Relaxed structures: P63/mmc Mg(10-11) on Fm-3m Cu(100)

4 cells of Mg(10-11) on 12 of Cu(100), with [01-1-1] along [011]; the film is strained by +3.5% and −0.4% in the plane and −1.1% along its normal. The learned potential PET-MAD placed the film on the substrate, for up to three pairs of terminations. DFT then relaxed up to 6 Å on each side of the interface, with the rest of the substrate held and the rest of the film rigid, and the same atoms of each slab alone.

The interface (Cu84Mg40), relaxed in r2SCAN+rVV10:
124
Lattice="7.5718 0 0 0 10.0957 0 0 0 35.84" pbc="T T F"
Cu 0 2.523 6.709
Cu 2.524 2.523 6.709
Cu 5.048 2.523 6.709
Cu 0 5.047 6.709
Cu 2.524 5.047 6.709
Cu 5.048 5.047 6.709
Cu 0 7.571 6.709
Cu 2.524 7.571 6.709
Cu 5.048 7.571 6.709
Cu 0 10.095 6.709
Cu 2.524 10.095 6.709
Cu 5.048 10.095 6.709
Cu 1.261 1.261 8.427
Cu 3.785 1.261 8.427
Cu 6.309 1.261 8.427
Cu 1.261 3.784 8.427
Cu 3.785 3.784 8.427
Cu 6.309 3.784 8.427
Cu 1.261 6.308 8.427
Cu 3.785 6.308 8.427
Cu 6.309 6.308 8.427
Cu 1.261 8.832 8.427
Cu 3.785 8.832 8.427
Cu 6.309 8.832 8.427
Cu 0.001 0.001 10.205
Cu 2.525 0.001 10.205
Cu 5.048 0.001 10.205
Cu 0.001 2.525 10.205
Cu 2.525 2.525 10.205
Cu 5.048 2.525 10.205
Cu 0.001 5.049 10.205
Cu 2.525 5.049 10.205
Cu 5.048 5.049 10.205
Cu 0.001 7.573 10.205
Cu 2.525 7.573 10.205
Cu 5.048 7.573 10.205
Cu 1.262 1.262 11.959
Cu 3.786 1.262 11.959
Cu 6.31 1.262 11.959
Cu 1.262 3.786 11.959
Cu 3.786 3.786 11.959
Cu 6.31 3.786 11.959
Cu 1.262 6.31 11.959
Cu 3.786 6.31 11.959
Cu 6.31 6.31 11.959
Cu 1.262 8.834 11.959
Cu 3.786 8.834 11.959
Cu 6.31 8.834 11.959
Cu 2.509 0.002 13.742
Cu 5.026 0.001 13.74
Cu 0.016 2.524 13.736
Cu 2.534 2.52 13.74
Cu 5.06 2.527 13.738
Cu 0.019 5.047 13.739
Cu 2.541 5.05 13.739
Cu 5.064 5.046 13.745
Cu 2.514 7.567 13.743
Cu 5.033 7.576 13.74
Cu 7.559 7.577 13.736
Cu 7.556 10.092 13.743
Cu 1.254 1.266 15.512
Cu 3.78 1.264 15.521
Cu 6.298 1.263 15.503
Cu 1.321 3.785 15.53
Cu 3.816 3.777 15.509
Cu 6.382 3.785 15.501
Cu 1.257 6.3 15.509
Cu 3.802 6.316 15.517
Cu 6.321 6.322 15.507
Cu 1.226 8.826 15.508
Cu 3.731 8.834 15.53
Cu 6.239 8.841 15.512
Cu 5.155 5.021 17.211
Cu 7.489 10.081 17.239
Cu 2.455 0.014 17.282
Cu 4.964 0.022 17.337
Cu 0.058 2.528 17.286
Cu 2.576 2.502 17.346
Cu 5.105 2.537 17.256
Cu 0.104 5.06 17.334
Cu 2.617 5.054 17.297
Cu 2.436 7.508 17.288
Cu 4.979 7.609 17.328
Cu 7.487 7.604 17.265
Mg 0.993 1.064 19.317
Mg 6.433 3.739 19.311
Mg 4.301 6.065 19.33
Mg 3.089 8.764 19.403
Mg 6.205 8.986 19.428
Mg 4.121 1.516 19.488
Mg 0.676 6.571 19.501
Mg 2.023 3.887 19.565
Mg 6.516 1.449 21.618
Mg 4.548 3.94 21.675
Mg 0.854 9.011 21.654
Mg 2.718 6.504 21.773
Mg 5.927 6.939 21.917
Mg 0.211 4.435 22.041
Mg 2.126 1.889 22.052
Mg 4.098 9.517 22.076
Mg 4.527 1.843 24.074
Mg 2.634 4.366 24.074
Mg 0.742 6.89 24.074
Mg 6.42 9.414 24.074
Mg 0.1 2.339 24.471
Mg 5.779 4.863 24.471
Mg 3.886 7.387 24.471
Mg 1.994 9.911 24.471
Mg 2.515 2.271 26.451
Mg 0.622 4.795 26.451
Mg 6.301 7.319 26.451
Mg 4.408 9.843 26.451
Mg 7.563 0.237 26.876
Mg 5.67 2.761 26.876
Mg 3.777 5.285 26.876
Mg 1.884 7.809 26.876
Mg 2.4 0.196 28.881
Mg 0.507 2.72 28.881
Mg 6.186 5.244 28.881
Mg 4.293 7.768 28.881
Mg 5.55 0.614 29.228
Mg 3.657 3.138 29.228
Mg 1.764 5.662 29.228
Mg 7.443 8.185 29.228

The strained slab of P63/mmc Mg(10-11) alone (Mg40), relaxed in r2SCAN+rVV10:
40
Lattice="7.5718 0 0 0 10.0957 0 0 0 23.04" pbc="T T F"
Mg 0.982 1.057 6.585
Mg 6.661 3.581 6.585
Mg 4.768 6.105 6.585
Mg 2.875 8.629 6.585
Mg 4.122 1.474 6.925
Mg 2.229 3.998 6.925
Mg 0.337 6.522 6.925
Mg 6.015 9.046 6.925
Mg 6.533 1.43 8.887
Mg 4.64 3.954 8.887
Mg 2.747 6.478 8.887
Mg 0.854 9.001 8.887
Mg 2.114 1.911 9.328
Mg 0.221 4.435 9.328
Mg 5.9 6.959 9.328
Mg 4.007 9.482 9.328
Mg 4.531 1.848 11.319
Mg 2.638 4.372 11.319
Mg 0.745 6.896 11.319
Mg 6.424 9.42 11.319
Mg 0.104 2.345 11.717
Mg 5.783 4.869 11.717
Mg 3.89 7.393 11.717
Mg 1.997 9.917 11.717
Mg 2.518 2.277 13.696
Mg 0.625 4.801 13.696
Mg 6.304 7.325 13.696
Mg 4.411 9.849 13.696
Mg 7.566 0.243 14.121
Mg 5.673 2.767 14.121
Mg 3.78 5.291 14.121
Mg 1.888 7.815 14.121
Mg 2.404 0.202 16.127
Mg 0.51 2.726 16.127
Mg 6.189 5.25 16.127
Mg 4.296 7.774 16.127
Mg 5.553 0.62 16.473
Mg 3.66 3.143 16.473
Mg 1.767 5.668 16.473
Mg 7.446 8.191 16.473
